Relaxed point defects in LaSrGaTiO6 (R3)

Each is one defect in a periodic cell, named by the atoms that it adds and removes. Nearby atoms may have rearranged, and its site needn't be the most stable one. Unless it was free, the lattice is the bulk crystal's, which may come from another functional.

One O vacancy (Ga8La8O47Sr8Ti8), relaxed in r2SCAN:
79
Lattice="-5.5226 3.1885 8.9479 -5.5226 -3.1885 -8.9479 0 0 26.8437" pbc="T T T"
La -5.445 -3.128 -5.53
O -6.743 -2.261 -3.463
Ti -5.526 -3.174 -2.237
La -8.304 -1.546 -1.167
O -5.287 -1.548 -1.207
La -2.742 -1.537 -1.142
O -9.512 -0.779 0.968
O -3.967 -0.756 0.996
O -6.788 -1.03 1.129
Ti -8.279 -1.592 2.229
Ti -2.728 -1.529 2.259
O -8.131 0.075 3.227
O -4.279 -2.159 3.278
La -5.572 0.012 3.341
O -2.482 -0.003 3.27
Ga -5.52 -3.186 4.469
O -6.732 0.846 5.435
O -3.999 0.547 5.584
O -9.551 0.555 5.578
O -5.624 -1.692 5.725
Sr -8.254 -1.594 5.663
Ti -5.502 0.012 6.708
O -5.319 1.68 7.679
O -7.036 -0.496 7.789
O -1.55 -0.479 7.827
La -5.581 -3.12 7.867
O -4.301 -0.909 7.942
Ga -5.523 3.182 8.952
Ga -8.32 -1.282 9.195
O -6.725 -2.295 9.995
O -6.835 2.051 9.98
Sr -5.452 -0.015 10.1
Sr -0.064 -0.01 10.055
O -2.865 -0.127 10.251
O -5.225 -1.589 12.259
O -7.097 0.505 12.251
O -4.313 1.084 12.291
La -2.733 -1.56 12.358
O -1.537 0.713 12.419
Ga -5.53 -0.005 13.409
O -9.513 -0.757 14.396
O -6.805 -1.03 14.517
O -4.006 -0.657 14.486
Sr -8.295 1.567 14.54
O -5.751 1.544 14.596
Ti -8.278 -1.566 15.679
Ti -2.756 -1.542 15.687
O -8.083 0.077 16.645
O -2.517 0.017 16.715
O -4.299 -2.084 16.81
La -5.485 0.046 16.757
O -4.34 2.211 16.814
Ga -8.281 1.593 17.894
O -6.749 0.819 18.854
Sr -8.273 -1.581 19.026
Sr -2.755 -1.581 18.987
O -9.558 0.548 18.997
O -4.074 0.526 19.011
O -5.685 -1.764 19.226
Ti -11.026 0.004 20.13
Ti -5.524 -0.002 20.116
O -5.378 1.653 21.131
O -7.091 -0.507 21.242
O -1.528 -0.509 21.265
La -2.805 1.551 21.313
O -4.301 -0.89 21.373
Ga -8.287 -1.57 22.381
Sr -11.037 0.002 23.471
Sr -5.522 0.018 23.514
O -6.807 2.166 23.472
O -8.485 -0.059 23.599
O -2.898 -0.094 23.643
O -4.3 1.112 25.733
O -7.062 0.616 25.785
O -1.543 0.688 25.832
Ga -5.519 0.001 26.838
O -5.7 1.494 28.089
O -4.304 2.156 30.251
Ga -8.274 1.598 31.324
